Relaxed structures from a DFT study of interstitial Cr at the 30° Shockley partial in Si (Fd-3m)

They can include metastable forms and reference structures, such as a clean host or a free molecule. Learned potentials proposed many of the starting structures, and made any amorphous part.

The defect in the dipole's cell (CrSi576, net moment 6 μB), relaxed in r2SCAN:
577
Lattice="20.5541 -18.8822 0.9265 19.5229 18.8822 -0.7957 0 0 15.3992" pbc="T T T"
Si 11.993 9.024 -0.313
Si 27.567 9.824 -0.268
Si 25.38 6.673 -0.18
Si 25.361 9.021 -0.187
Si 14.232 9.808 -0.2
Si 14.26 12.175 -0.179
Si 16.55 3.531 -0.084
Si 23.223 3.532 -0.075
Si 16.499 5.888 -0.15
Si 23.17 5.884 -0.128
Si 18.724 6.667 -0.124
Si 18.706 9.024 -0.139
Si 20.929 9.807 -0.136
Si 20.939 12.163 -0.106
Si 23.158 12.949 -0.133
Si 16.501 12.952 -0.115
Si 23.194 15.305 -0.066
Si 21.016 2.741 -0.048
Si 16.559 15.312 -0.042
Si 18.802 16.106 -0.017
Si 12.381 -0.413 0.143
Si 18.915 -0.399 0.083
Si 14.553 0.387 0.07
Si 21.118 0.387 0.062
Si 12.424 -2.78 0.268
Si 25.755 -2.748 0.257
Si 28.079 -6.676 0.409
Si 10.289 -6.036 0.435
Si 10.285 -3.728 0.437
Si 30.326 -5.895 0.519
Si 30.317 -3.512 0.466
Si 8.049 -6.727 0.554
Si 5.878 -2.774 0.671
Si 32.598 -2.73 0.814
Si 5.953 -0.393 0.85
Si 3.788 0.409 0.941
Si 39.554 -0.408 1.068
Si 37.364 0.399 1.117
Si 4.065 2.763 1.164
Si 6.334 3.528 1.246
Si 32.855 -0.369 1.266
Si 6.378 5.892 1.323
Si 33.117 3.61 1.427
Si 33.134 5.949 1.475
Si 8.628 6.643 1.523
Si 30.905 2.887 1.645
Si 28.699 6.715 1.603
Si 28.688 9.054 1.628
Si 10.88 9.826 1.59
Si 9.187 -0.626 1.718
Si 10.951 2.692 1.683
Si 13.136 5.876 1.684
Si 26.503 5.896 1.731
Si 15.357 9.028 1.738
Si 24.252 9.8 1.747
Si 24.345 2.745 1.849
Si 13.175 3.513 1.765
Si 26.543 3.542 1.779
Si 19.841 5.881 1.81
Si 15.367 6.666 1.76
Si 22.057 6.665 1.798
Si 22.036 9.018 1.785
Si 17.588 9.809 1.783
Si 24.254 12.149 1.773
Si 17.607 12.169 1.812
Si 19.836 12.953 1.828
Si 24.468 0.392 1.943
Si 17.678 2.743 1.864
Si 19.895 3.526 1.867
Si 19.887 15.31 1.9
Si 22.113 16.107 1.883
Si 15.598 -0.402 2.044
Si 22.265 -0.402 1.981
Si 28.8 -0.378 1.963
Si 11.247 0.365 2.04
Si 17.802 0.39 2.006
Si 17.966 -16.114 2.092
Si 20.192 -15.319 2.077
Si 20.179 -3.537 2.116
Si 15.727 -2.756 2.13
Si 22.395 -2.754 2.122
Si 20.241 -12.962 2.151
Si 15.823 -12.157 2.202
Si 22.471 -12.179 2.169
Si 15.823 -9.808 2.229
Si 22.488 -9.819 2.199
Si 18.04 -9.026 2.193
Si 24.721 -9.042 2.248
Si 18.017 -6.674 2.181
Si 24.71 -6.68 2.227
Si 13.572 -5.907 2.243
Si 20.235 -5.891 2.173
Si 13.529 -3.554 2.194
Si 26.896 -3.532 2.222
Si 11.388 -9.066 2.346
Si 26.943 -5.895 2.308
Si 9.171 -2.885 2.329
Si 29.125 -2.718 2.318
Si 30.89 0.637 2.282
Si 29.202 -9.858 2.408
Si 11.376 -6.728 2.37
Si 31.458 -6.679 2.48
Si 6.942 -5.957 2.498
Si 6.962 -3.618 2.546
Si 33.7 -5.907 2.662
Si 33.746 -3.539 2.739
Si 7.257 0.364 2.699
Si 36.013 -2.772 2.816
Si 2.718 -0.407 2.86
Si 0.528 0.399 2.911
Si 36.283 -0.417 3.031
Si 34.122 0.402 3.147
Si 7.479 2.704 3.154
Si 34.2 2.779 3.309
Si 32.028 6.717 3.421
Si 9.749 3.43 3.54
Si 29.79 3.72 3.541
Si 9.754 5.821 3.482
Si 29.787 6.028 3.541
Si 11.995 9.021 3.542
Si 11.99 6.642 3.585
Si 27.581 9.81 3.581
Si 14.318 2.733 3.731
Si 27.648 2.78 3.709
Si 16.493 5.882 3.701
Si 23.179 5.884 3.719
Si 18.719 6.666 3.727
Si 25.39 6.675 3.665
Si 18.705 9.023 3.71
Si 25.367 9.025 3.66
Si 14.231 9.812 3.652
Si 20.929 9.808 3.713
Si 14.253 12.183 3.676
Si 20.944 12.166 3.741
Si 16.495 12.955 3.74
Si 23.167 12.952 3.714
Si 21.024 2.742 3.801
Si 16.543 3.525 3.768
Si 23.231 3.53 3.773
Si 16.548 15.315 3.816
Si 23.215 15.31 3.779
Si 18.788 16.107 3.838
Si 18.953 -0.397 3.923
Si 25.515 -0.401 3.914
Si 21.156 0.389 3.903
Si 27.682 0.415 3.864
Si 21.277 -16.115 3.995
Si 16.887 -15.31 4.042
Si 23.519 -15.322 4.022
Si 19.057 -2.751 4.03
Si 12.227 -0.431 4.049
Si 14.44 0.384 3.952
Si 16.919 -12.955 4.109
Si 23.577 -12.963 4.097
Si 19.139 -12.171 4.085
Si 19.147 -9.814 4.115
Si 21.371 -9.033 4.121
Si 21.352 -6.677 4.107
Si 16.905 -5.893 4.107
Si 23.578 -5.899 4.136
Si 16.85 -3.541 4.055
Si 23.524 -3.542 4.069
Si 12.417 -2.777 4.125
Si 25.745 -2.748 4.112
Si 25.82 -12.189 4.164
Si 12.509 -9.834 4.242
Si 25.845 -9.822 4.187
Si 14.715 -9.029 4.164
Si 14.694 -6.681 4.156
Si 28.086 -9.044 4.305
Si 28.093 -6.664 4.258
Si 10.245 -5.916 4.292
Si 10.226 -3.555 4.3
Si 30.347 -3.46 4.3
Si 8.046 -6.726 4.405
Si 30.332 -5.848 4.357
Si 5.919 -2.793 4.513
Si 6.133 -0.431 4.637
Si 32.629 -2.737 4.659
Si 3.925 0.391 4.745
Si 30.93 0.609 4.741
Si 32.981 -0.407 5.03
Si 39.491 -0.407 4.953
Si 37.297 0.398 5.016
Si 4.085 2.755 5.003
Si 6.348 3.518 5.079
Si 6.387 5.887 5.163
Si 33.131 3.618 5.254
Si 33.139 5.955 5.323
Si 30.931 2.868 5.372
Si 8.633 6.644 5.368
Si 10.876 9.839 5.436
Si 10.924 2.678 5.548
Si 13.128 5.864 5.539
Si 28.694 6.726 5.502
Si 28.687 9.061 5.502
Si 13.16 3.497 5.62
Si 26.536 3.552 5.636
Si 26.497 5.904 5.589
Si 15.361 6.659 5.611
Si 22.059 6.666 5.643
Si 15.355 9.023 5.586
Si 22.036 9.018 5.633
Si 17.588 9.805 5.632
Si 24.251 9.8 5.594
Si 24.249 12.148 5.626
Si 28.981 -0.363 5.703
Si 17.683 2.744 5.71
Si 24.34 2.748 5.707
Si 19.898 3.528 5.714
Si 19.843 5.883 5.656
Si 17.61 12.165 5.658
Si 19.84 12.953 5.674
Si 19.895 15.31 5.743
Si 22.123 16.108 5.723
Si 15.632 -0.403 5.85
Si 17.827 0.391 5.827
Si 24.44 0.394 5.837
Si 20.184 -15.318 5.934
Si 22.245 -0.402 5.858
Si 17.955 -16.115 5.953
Si 20.237 -12.96 6.004
Si 15.828 -12.154 6.049
Si 22.467 -12.174 6.022
Si 22.489 -9.814 6.05
Si 18.04 -9.025 6.045
Si 18.016 -6.673 6.035
Si 20.233 -5.891 6.026
Si 13.535 -3.557 6.043
Si 20.176 -3.537 5.969
Si 15.732 -2.756 5.972
Si 22.392 -2.754 5.976
Si 11.092 0.346 5.99
Si 15.824 -9.805 6.079
Si 24.723 -9.035 6.1
Si 24.716 -6.672 6.076
Si 13.577 -5.91 6.086
Si 26.916 -3.513 6.071
Si 29.152 -2.695 6.144
Si 11.388 -9.068 6.172
Si 11.38 -6.731 6.172
Si 26.95 -5.881 6.153
Si 29.203 -9.855 6.256
Si 31.446 -6.66 6.325
Si 9.145 -2.875 6.306
Si 6.936 -5.96 6.353
Si 6.944 -3.623 6.425
Si 33.692 -5.9 6.521
Si 33.733 -3.532 6.603
Si 35.995 -2.765 6.676
Si 2.777 -0.405 6.656
Si 0.584 0.399 6.719
Si 7.093 0.393 6.652
Si 36.156 -0.401 6.928
Si 9.143 -0.623 6.963
Si 33.95 0.423 7.038
Si 7.45 2.723 7.024
Si 34.16 2.785 7.162
Si 9.747 5.828 7.335
Si 32.029 6.719 7.27
Si 9.734 3.44 7.396
Si 29.845 3.554 7.374
Si 29.829 5.912 7.381
Si 11.985 6.647 7.433
Si 11.993 9.027 7.386
Si 27.566 9.826 7.432
Si 16.499 5.887 7.549
Si 25.377 6.679 7.516
Si 25.36 9.026 7.51
Si 14.232 9.809 7.499
Si 14.258 12.176 7.52
Si 27.843 0.425 7.639
Si 14.332 2.733 7.577
Si 27.656 2.771 7.552
Si 16.551 3.531 7.616
Si 23.223 3.534 7.625
Si 23.17 5.886 7.57
Si 18.724 6.668 7.575
Si 18.706 9.025 7.56
Si 20.929 9.807 7.563
Si 20.939 12.164 7.593
Si 23.158 12.95 7.566
Si 16.5 12.953 7.584
Si 23.194 15.305 7.633
Si 25.633 -0.394 7.734
Si 21.016 2.742 7.652
Si 16.559 15.312 7.657
Si 18.802 16.106 7.682
Si 21.291 -16.115 7.838
Si 12.381 -0.413 7.843
Si 18.914 -0.398 7.783
Si 14.553 0.386 7.771
Si 21.118 0.389 7.763
Si 16.863 -15.316 7.896
Si 23.531 -15.324 7.862
Si 23.583 -12.964 7.941
Si 19.133 -12.173 7.937
Si 16.842 -3.538 7.907
Si 23.533 -3.535 7.918
Si 19.05 -2.751 7.882
Si 16.91 -12.959 7.961
Si 25.826 -12.194 8.008
Si 19.148 -9.816 7.965
Si 25.847 -9.825 8.034
Si 14.709 -9.033 8.015
Si 21.372 -9.032 7.972
Si 14.684 -6.683 8.009
Si 21.357 -6.674 7.956
Si 16.895 -5.892 7.959
Si 23.584 -5.893 7.985
Si 12.424 -2.78 7.967
Si 25.758 -2.743 7.958
Si 12.494 -9.817 8.093
Si 28.089 -6.66 8.109
Si 10.289 -6.036 8.135
Si 10.285 -3.728 8.137
Si 28.085 -9.041 8.153
Si 30.323 -5.836 8.211
Si 30.327 -3.443 8.153
Si 8.049 -6.726 8.254
Si 5.878 -2.774 8.37
Si 32.599 -2.717 8.526
Si 5.953 -0.393 8.548
Si 3.789 0.409 8.639
Si 39.551 -0.408 8.765
Si 37.361 0.398 8.815
Si 4.066 2.764 8.863
Si 6.334 3.529 8.945
Si 32.823 -0.376 8.972
Si 6.379 5.894 9.022
Si 33.115 3.61 9.128
Si 33.135 5.948 9.176
Si 8.628 6.647 9.222
Si 30.905 2.88 9.341
Si 28.698 6.72 9.304
Si 28.688 9.058 9.328
Si 10.876 9.84 9.284
Si 9.187 -0.626 9.418
Si 10.951 2.692 9.382
Si 13.137 5.876 9.383
Si 26.499 5.909 9.427
Si 15.357 9.029 9.436
Si 24.252 9.801 9.447
Si 24.346 2.749 9.547
Si 13.175 3.513 9.464
Si 26.539 3.561 9.475
Si 19.841 5.882 9.509
Si 15.367 6.667 9.459
Si 22.058 6.666 9.497
Si 22.036 9.019 9.485
Si 17.589 9.809 9.482
Si 24.253 12.15 9.473
Si 17.607 12.168 9.511
Si 19.836 12.953 9.527
Si 28.834 -0.372 9.641
Si 24.478 0.396 9.64
Si 17.68 2.743 9.563
Si 19.896 3.528 9.567
Si 19.888 15.31 9.599
Si 22.113 16.106 9.582
Si 15.598 -0.402 9.744
Si 22.274 -0.399 9.679
Si 11.247 0.366 9.739
Si 17.803 0.39 9.706
Si 17.966 -16.115 9.792
Si 20.192 -15.319 9.777
Si 20.18 -3.535 9.815
Si 15.728 -2.755 9.831
Si 22.398 -2.752 9.822
Si 20.241 -12.962 9.85
Si 15.823 -12.156 9.902
Si 22.472 -12.178 9.869
Si 15.824 -9.808 9.929
Si 22.489 -9.818 9.899
Si 18.04 -9.026 9.893
Si 24.722 -9.039 9.948
Si 18.018 -6.673 9.881
Si 24.711 -6.677 9.927
Si 13.572 -5.906 9.943
Si 20.236 -5.889 9.873
Si 13.529 -3.554 9.894
Si 26.904 -3.524 9.926
Si 30.897 0.621 9.94
Si 11.388 -9.064 10.047
Si 26.943 -5.887 10.007
Si 9.171 -2.885 10.028
Si 29.125 -2.699 10.01
Si 29.202 -9.852 10.107
Si 11.376 -6.726 10.071
Si 31.45 -6.659 10.169
Si 6.942 -5.957 10.198
Si 6.962 -3.618 10.246
Si 33.699 -5.905 10.362
Si 33.744 -3.54 10.434
Si 7.256 0.364 10.398
Si 36.012 -2.773 10.515
Si 2.719 -0.407 10.557
Si 0.53 0.399 10.608
Si 36.287 -0.418 10.733
Si 34.122 0.384 10.824
Si 7.479 2.704 10.853
Si 34.2 2.764 11.002
Si 32.028 6.718 11.12
Si 9.749 3.431 11.239
Si 29.792 3.719 11.233
Si 9.754 5.822 11.18
Si 29.788 6.027 11.239
Si 11.994 9.026 11.235
Si 11.989 6.645 11.28
Si 27.581 9.81 11.282
Si 14.318 2.734 11.43
Si 27.644 2.797 11.398
Si 16.494 5.883 11.4
Si 23.18 5.885 11.419
Si 18.72 6.666 11.426
Si 25.39 6.678 11.365
Si 18.705 9.023 11.41
Si 25.366 9.027 11.361
Si 14.231 9.812 11.35
Si 20.929 9.808 11.413
Si 14.253 12.181 11.373
Si 20.944 12.165 11.441
Si 16.495 12.953 11.439
Si 23.167 12.951 11.414
Si 27.68 0.442 11.512
Si 21.025 2.743 11.5
Si 16.543 3.525 11.468
Si 23.232 3.532 11.472
Si 16.548 15.312 11.514
Si 23.215 15.309 11.479
Si 18.788 16.106 11.538
Si 18.957 -0.396 11.621
Si 25.522 -0.394 11.613
Si 21.16 0.391 11.6
Si 21.278 -16.115 11.694
Si 16.884 -15.313 11.74
Si 23.52 -15.322 11.722
Si 19.058 -2.75 11.73
Si 12.228 -0.431 11.749
Si 14.441 0.384 11.651
Si 16.919 -12.957 11.808
Si 23.578 -12.962 11.797
Si 19.139 -12.172 11.784
Si 19.148 -9.815 11.814
Si 21.372 -9.032 11.82
Si 21.354 -6.675 11.806
Si 16.905 -5.892 11.807
Si 23.58 -5.895 11.836
Si 16.851 -3.54 11.755
Si 23.527 -3.538 11.769
Si 12.417 -2.776 11.824
Si 25.747 -2.738 11.811
Si 25.82 -12.188 11.864
Si 12.51 -9.833 11.942
Si 25.846 -9.82 11.886
Si 14.715 -9.029 11.863
Si 14.695 -6.68 11.856
Si 28.085 -9.04 12.004
Si 28.093 -6.659 11.957
Si 10.245 -5.915 11.992
Si 10.226 -3.555 12
Si 30.345 -3.453 11.989
Si 8.046 -6.726 12.106
Si 30.33 -5.841 12.058
Si 5.919 -2.793 12.213
Si 6.133 -0.431 12.337
Si 32.627 -2.736 12.357
Si 3.925 0.391 12.444
Si 30.936 0.605 12.399
Si 32.984 -0.409 12.726
Si 39.498 -0.408 12.652
Si 37.308 0.398 12.711
Si 4.085 2.755 12.703
Si 6.348 3.518 12.778
Si 33.131 3.611 12.946
Si 6.386 5.886 12.863
Si 33.139 5.949 13.02
Si 30.931 2.857 13.062
Si 8.633 6.643 13.067
Si 10.877 9.833 13.134
Si 10.923 2.678 13.247
Si 13.127 5.866 13.236
Si 28.695 6.721 13.201
Si 28.688 9.058 13.202
Si 13.159 3.499 13.318
Si 26.535 3.553 13.331
Si 26.496 5.904 13.289
Si 15.361 6.66 13.309
Si 22.06 6.665 13.343
Si 15.355 9.023 13.285
Si 22.036 9.017 13.333
Si 17.588 9.805 13.332
Si 24.251 9.798 13.296
Si 24.249 12.146 13.327
Si 28.965 -0.357 13.364
Si 17.684 2.744 13.409
Si 24.34 2.748 13.407
Si 19.899 3.528 13.413
Si 19.843 5.882 13.356
Si 17.61 12.164 13.358
Si 19.84 12.952 13.374
Si 19.894 15.309 13.442
Si 22.123 16.107 13.423
Si 15.633 -0.402 13.549
Si 17.828 0.392 13.526
Si 24.441 0.395 13.533
Si 17.957 -16.115 13.65
Si 20.185 -15.318 13.633
Si 22.247 -0.402 13.556
Si 20.238 -12.96 13.703
Si 15.826 -12.156 13.747
Si 22.468 -12.174 13.721
Si 22.489 -9.814 13.749
Si 18.04 -9.026 13.744
Si 18.016 -6.673 13.735
Si 20.233 -5.891 13.725
Si 13.535 -3.557 13.742
Si 20.177 -3.537 13.668
Si 15.733 -2.756 13.672
Si 22.393 -2.754 13.674
Si 11.091 0.347 13.689
Si 15.824 -9.807 13.779
Si 24.723 -9.034 13.799
Si 24.718 -6.671 13.776
Si 13.577 -5.91 13.785
Si 26.914 -3.513 13.77
Si 29.154 -2.701 13.837
Si 11.388 -9.068 13.871
Si 11.38 -6.732 13.871
Si 26.953 -5.883 13.856
Si 29.202 -9.857 13.954
Si 31.451 -6.669 14.017
Si 9.144 -2.875 14.006
Si 6.936 -5.96 14.053
Si 6.944 -3.623 14.125
Si 33.694 -5.906 14.221
Si 33.733 -3.538 14.292
Si 35.996 -2.767 14.374
Si 2.778 -0.405 14.356
Si 0.585 0.398 14.42
Si 7.092 0.393 14.352
Si 36.173 -0.404 14.624
Si 9.143 -0.622 14.662
Si 33.972 0.424 14.722
Si 7.45 2.723 14.723
Si 34.161 2.787 14.858
Si 9.747 5.828 15.034
Si 32.029 6.715 14.967
Si 9.734 3.439 15.095
Si 29.848 3.539 15.066
Si 29.83 5.903 15.08
Si 11.986 6.645 15.133
Si 27.656 2.765 15.246
Si 27.822 0.418 15.323
Si 14.331 2.734 15.276
Cr 30.554 -0.899 15.422
Si 25.614 -0.401 15.435
Si 21.29 -16.116 15.538
Si 16.865 -15.316 15.594
Si 23.531 -15.325 15.562
Si 23.582 -12.966 15.64
Si 19.133 -12.174 15.636
Si 16.842 -3.539 15.606
Si 23.53 -3.538 15.617
Si 19.05 -2.752 15.581
Si 16.91 -12.959 15.66
Si 25.824 -12.198 15.708
Si 19.147 -9.817 15.665
Si 25.844 -9.829 15.734
Si 14.708 -9.034 15.714
Si 21.372 -9.033 15.671
Si 14.684 -6.684 15.709
Si 21.357 -6.676 15.655
Si 16.895 -5.893 15.658
Si 23.583 -5.895 15.685
Si 12.494 -9.82 15.792
Si 28.083 -9.052 15.853
